Relaxed structures: Ti8CoPd3

Biaxial strain was applied to Ti8CoPd3 in the (110) plane. Positive strain is tensile. The atoms and the rest of the lattice relaxed, so that the only stress is the imposed one.

Ti8CoPd3 (P4/mmm), +1% biaxial strain in the (110) plane, spin-polarized, relaxed in PBEsol (Quantum ESPRESSO):
{"group": "Cmmm", "cell": {"a": 4.253, "b": 4.335, "c": 19.881}, "sites": [["Co", "2a", 0, 0, 0], ["Pd", "2d", 0, 0, 0.5], ["Pd", "4l", 0, 0.5, 0.2447], ["Ti", "4k", 0, 0, 0.1608], ["Ti", "4k", 0, 0, 0.3285], ["Ti", "4l", 0, 0.5, 0.073], ["Ti", "4l", 0, 0.5, 0.4161]]}

Ti8CoPd3 (P4/mmm), +2% biaxial strain in the (110) plane, spin-polarized, relaxed in PBEsol (Quantum ESPRESSO):
{"group": "Cmmm", "cell": {"a": 4.21, "b": 4.378, "c": 20.078}, "sites": [["Co", "2a", 0, 0, 0], ["Pd", "2d", 0, 0, 0.5], ["Pd", "4l", 0, 0.5, 0.2445], ["Ti", "4k", 0, 0, 0.1605], ["Ti", "4k", 0, 0, 0.3283], ["Ti", "4l", 0, 0.5, 0.0727], ["Ti", "4l", 0, 0.5, 0.4161]]}

Ti8CoPd3 (P4/mmm), +3% biaxial strain in the (110) plane, spin-polarized, relaxed in PBEsol (Quantum ESPRESSO):
{"group": "Cmmm", "cell": {"a": 4.167, "b": 4.421, "c": 20.275}, "sites": [["Co", "2a", 0, 0, 0], ["Pd", "2d", 0, 0, 0.5], ["Pd", "4l", 0, 0.5, 0.2443], ["Ti", "4k", 0, 0, 0.1603], ["Ti", "4k", 0, 0, 0.3281], ["Ti", "4l", 0, 0.5, 0.0724], ["Ti", "4l", 0, 0.5, 0.4161]]}

Ti8CoPd3 (P4/mmm), +3% biaxial strain in the (110) plane, other dimensions held, spin-polarized, relaxed in PBEsol (Quantum ESPRESSO):
{"group": "Cmmm", "cell": {"a": 4.292, "b": 4.421, "c": 20.275}, "sites": [["Co", "2a", 0, 0, 0], ["Pd", "2d", 0, 0, 0.5], ["Pd", "4l", 0, 0.5, 0.2447], ["Ti", "4k", 0, 0, 0.161], ["Ti", "4k", 0, 0, 0.3283], ["Ti", "4l", 0, 0.5, 0.0727], ["Ti", "4l", 0, 0.5, 0.4164]]}
